Relaxed structures: Fd-3m Mg2GeO4(110) on Fd-3m ZnFe2O4(110)

1 cell of Mg2GeO4(110) on 1 of ZnFe2O4(110), with [1-10] along [1-10]; the film is strained by +2.7% and +1.9% in the plane and −1.0% along its normal. The learned potential PET-MAD placed the film on the substrate, for up to three pairs of terminations. DFT then relaxed up to 6 Å on each side of the interface, with the rest of the substrate held and the rest of the film rigid, and the same atoms of each slab alone.

The interface (32 Fe, 14 Ge, 28 Mg, 120 O and 16 Zn atoms), relaxed in r2SCAN+rVV10:
210
Lattice="5.9218 0 0 0 8.4461 0 0 0 57.6" pbc="T T F"
O 1.482 0.347 6.898
Fe 1.484 2.044 7.305
O 1.481 3.943 7.254
Zn 1.483 7.439 8.259
O 0.075 2.313 8.621
O 2.887 2.312 8.623
Fe 0.138 4.343 8.649
O 2.994 6.181 8.562
O 5.892 6.183 8.563
Fe 2.823 4.342 8.651
Zn 4.442 1.291 8.88
O 4.442 4.304 9.731
Fe 4.442 6.396 9.788
O 1.48 4.085 10.014
O 1.481 0.14 10.109
Fe 1.48 2.103 10.083
O 4.442 8.334 10.105
Zn 4.441 3.189 11.427
O 3.123 6.45 11.433
O 5.76 6.45 11.433
O 0.105 1.994 11.473
O 2.855 1.993 11.473
Zn 1.48 5.397 11.502
Fe 0.014 8.406 11.454
Fe 2.947 8.405 11.454
O 1.481 0.09 12.776
O 4.441 8.356 12.776
Fe 1.481 2.111 12.895
Fe 4.441 6.335 12.895
O 1.481 4.133 13.013
O 4.441 4.313 13.013
Zn 4.441 1.056 14.375
O 0.118 2.201 14.375
O 2.842 2.201 14.375
Fe 0 4.223 14.375
Fe 2.961 4.223 14.375
O 3.079 6.245 14.375
O 5.803 6.245 14.375
Zn 1.481 7.39 14.375
O 1.481 4.133 15.737
O 4.441 4.313 15.737
Fe 1.481 2.111 15.856
Fe 4.441 6.335 15.856
O 1.481 0.09 15.974
O 4.441 8.356 15.974
Fe 0 0 17.336
Fe 2.961 0 17.336
O 0.118 2.022 17.336
O 2.842 2.022 17.336
Zn 4.441 3.167 17.336
Zn 1.481 5.279 17.336
O 3.079 6.424 17.336
O 5.803 6.424 17.336
O 1.481 0.09 18.698
O 4.441 8.356 18.698
Fe 1.481 2.111 18.817
Fe 4.441 6.335 18.817
O 1.481 4.133 18.935
O 4.441 4.313 18.935
Zn 4.441 1.056 20.297
O 0.118 2.201 20.297
O 2.842 2.201 20.297
Fe 0 4.223 20.297
Fe 2.961 4.223 20.297
O 3.079 6.245 20.297
O 5.803 6.245 20.297
Zn 1.481 7.39 20.297
O 1.481 4.133 21.659
O 4.441 4.313 21.659
Fe 1.481 2.111 21.777
Fe 4.441 6.335 21.777
O 1.481 0.09 21.896
O 4.441 8.356 21.896
Fe 0 0 23.258
Fe 2.961 0 23.258
O 0.118 2.022 23.258
O 2.842 2.022 23.258
Zn 4.441 3.167 23.258
Zn 1.481 5.279 23.258
O 3.079 6.424 23.258
O 5.803 6.424 23.258
O 1.481 0.09 24.62
O 4.441 8.356 24.62
Fe 1.481 2.111 24.738
Fe 4.441 6.335 24.738
O 1.481 4.133 24.857
O 4.441 4.313 24.857
Zn 4.442 1.058 26.21
O 0.116 2.198 26.197
O 2.846 2.199 26.196
Fe 0 4.218 26.197
Fe 2.962 4.218 26.197
O 3.073 6.251 26.201
O 5.81 6.251 26.2
Zn 1.481 7.39 26.198
O 1.481 4.126 27.542
O 4.442 4.348 27.545
Fe 1.482 2.092 27.688
Fe 4.442 6.38 27.653
O 1.482 0.037 27.822
O 4.443 8.38 27.829
Zn 4.443 3.094 29.011
Zn 1.482 5.352 29.029
O 0.114 2.009 29.089
O 2.85 2.009 29.088
O 3.1 6.437 29.147
O 5.786 6.437 29.146
Fe 0.013 0.04 29.185
Fe 2.951 0.039 29.184
O 1.484 0.191 30.622
Mg 1.483 2.372 30.587
Fe 4.444 6.102 30.557
O 4.445 8.24 30.637
O 4.445 4.165 30.693
O 1.484 4.353 30.693
Mg 0.005 0.037 32.076
Mg 2.964 0.038 32.076
O 2.981 2.138 32.074
O 5.909 2.138 32.074
Ge 4.445 3.146 32.142
Ge 1.484 5.34 32.118
O 0.003 6.362 32.063
O 2.965 6.362 32.064
O 1.485 0.02 33.519
O 4.446 0.042 33.525
Mg 1.485 2.132 33.496
O 1.485 4.252 33.533
O 4.446 4.273 33.528
Mg 4.446 6.392 33.508
O 2.981 2.142 34.947
O 5.911 2.143 34.947
O 0.02 6.378 34.946
O 2.95 6.378 34.946
Ge 4.446 1.105 34.957
Mg 0.005 4.26 34.954
Mg 2.966 4.26 34.953
Ge 1.485 7.415 34.959
O 1.485 0.024 36.401
O 4.447 0.052 36.402
Mg 1.485 2.149 36.392
O 4.445 4.247 36.381
O 1.486 4.274 36.382
Mg 4.446 6.372 36.391
Mg 0.005 0.037 37.83
Mg 2.966 0.038 37.83
O 0 2.168 37.831
O 2.97 2.169 37.831
Ge 4.446 3.196 37.83
Ge 1.486 5.326 37.83
O 0.009 6.352 37.83
O 2.961 6.354 37.83
O 1.484 0.024 39.258
O 4.447 0.051 39.259
Mg 1.485 2.149 39.268
O 4.446 4.247 39.279
O 1.486 4.275 39.279
Mg 4.446 6.372 39.27
Ge 4.447 1.103 40.708
O 0.001 2.131 40.707
O 2.97 2.128 40.707
Mg 0.005 4.261 40.708
Mg 2.966 4.26 40.708
O 0.009 6.392 40.708
O 2.961 6.391 40.708
Ge 1.485 7.419 40.708
Mg 1.485 2.149 42.147
O 4.445 4.247 42.136
O 1.486 4.274 42.137
Mg 4.446 6.372 42.146
O 1.485 0.024 42.156
O 4.447 0.052 42.157
Mg 0.005 0.037 43.585
Mg 2.966 0.038 43.585
O 0 2.168 43.586
O 2.97 2.169 43.586
Ge 4.446 3.196 43.585
Ge 1.486 5.326 43.586
O 0.009 6.352 43.585
O 2.961 6.354 43.585
O 1.484 0.024 45.013
O 4.447 0.051 45.014
Mg 1.485 2.149 45.023
O 4.446 4.247 45.034
O 1.486 4.275 45.034
Mg 4.446 6.372 45.025
Mg 0.042 4.323 46.448
Mg 2.929 4.323 46.448
O 2.967 6.393 46.45
Ge 4.445 1.046 46.482
O 3.021 2.147 46.51
O 5.869 2.148 46.511
O 0.003 6.392 46.451
Ge 1.484 7.396 46.453
O 1.484 0.071 47.822
O 4.446 4.317 47.847
Mg 1.484 2.125 47.893
O 1.485 4.209 47.885
O 4.446 0.079 48.009
Mg 4.446 6.376 48.066
Ge 4.45 2.963 48.892
O 0.07 6.386 49.301
O 2.898 6.388 49.298
O 3.027 2.156 49.37
O 5.87 2.153 49.371
Ge 1.485 5.332 49.397
Mg 0.161 8.355 49.368
Mg 2.813 8.357 49.363
O 1.489 0.485 50.644
Mg 1.489 2.383 50.715
O 1.485 4.266 50.74

The strained slab of Fd-3m Mg2GeO4(110) alone (14 Ge, 28 Mg and 56 O atoms), relaxed in r2SCAN+rVV10:
98
Lattice="5.9218 0 0 0 8.4461 0 0 0 33.6" pbc="T T F"
Mg 1.486 2.388 6.773
O 1.486 4.278 6.763
O 1.486 0.486 6.868
O 3.029 2.172 8.139
O 5.867 2.172 8.139
Ge 1.486 5.336 8.112
Mg 0.16 8.359 8.137
Mg 2.813 8.359 8.137
O 0.071 6.39 8.209
O 2.902 6.39 8.209
Ge 4.448 2.983 8.61
Mg 4.447 6.385 9.447
O 4.447 0.083 9.507
Mg 1.487 2.137 9.603
O 1.486 4.221 9.628
O 1.486 0.075 9.684
O 4.448 4.328 9.669
Ge 4.448 1.057 11.029
O 3.018 2.152 11.004
O 5.877 2.153 11.004
Mg 0.042 4.328 11.062
Mg 2.931 4.328 11.062
O 0.007 6.401 11.06
O 2.966 6.402 11.06
Ge 1.486 7.406 11.057
O 1.486 0.033 12.495
O 4.448 0.06 12.496
Mg 1.487 2.158 12.486
O 1.488 4.283 12.476
O 4.447 4.255 12.475
Mg 4.447 6.381 12.485
Mg 0.006 0.045 13.924
Mg 2.968 0.047 13.924
O 0.002 2.177 13.925
O 2.971 2.178 13.925
Ge 4.447 3.205 13.924
Ge 1.488 5.334 13.925
O 0.01 6.36 13.924
O 2.963 6.362 13.924
O 1.486 0.032 15.352
O 4.449 0.06 15.353
Mg 1.486 2.158 15.362
O 1.487 4.283 15.373
O 4.447 4.256 15.373
Mg 4.448 6.381 15.364
Ge 4.448 1.111 16.802
O 0.002 2.139 16.801
O 2.971 2.137 16.801
Mg 0.007 4.27 16.802
Mg 2.967 4.268 16.802
O 0.01 6.401 16.802
O 2.963 6.4 16.802
Ge 1.487 7.428 16.802
Mg 1.487 2.158 18.241
O 1.488 4.283 18.231
O 4.447 4.255 18.23
Mg 4.447 6.381 18.24
O 1.486 0.033 18.25
O 4.448 0.06 18.251
Mg 0.006 0.045 19.679
Mg 2.968 0.047 19.679
O 0.002 2.177 19.68
O 2.971 2.178 19.68
Ge 4.447 3.205 19.679
Ge 1.488 5.334 19.68
O 0.01 6.36 19.679
O 2.963 6.362 19.679
O 1.486 0.032 21.107
O 4.449 0.06 21.108
Mg 1.486 2.158 21.117
O 1.487 4.283 21.128
O 4.447 4.256 21.128
Mg 4.448 6.381 21.119
Mg 0.043 4.332 22.542
Mg 2.93 4.331 22.542
O 0.005 6.401 22.545
O 2.968 6.401 22.544
Ge 1.486 7.405 22.547
Ge 4.446 1.054 22.576
O 3.022 2.155 22.604
O 5.87 2.157 22.605
O 1.485 0.079 23.916
O 4.447 4.325 23.941
Mg 1.486 2.134 23.987
O 1.487 4.218 23.979
O 4.447 0.087 24.103
Mg 4.448 6.385 24.16
Ge 4.451 2.972 24.986
O 0.071 6.395 25.395
O 2.899 6.397 25.392
O 3.029 2.165 25.463
O 5.872 2.162 25.465
Ge 1.487 5.341 25.491
Mg 0.162 8.364 25.462
Mg 2.815 8.366 25.457
O 1.49 0.493 26.738
Mg 1.491 2.391 26.809
O 1.487 4.275 26.834
